Relaxed crystal structures

FeGaO3 (R-3), relaxed in r2SCAN+U:
{"group": "R-3", "cell": {"a": 5.032, "c": 13.63}, "sites": [["Ga", "6c", 0, 0, 0.1469], ["Fe", "6c", 0, 0, 0.357], ["O", "18f", 0.0052, 0.3068, 0.7516]]}
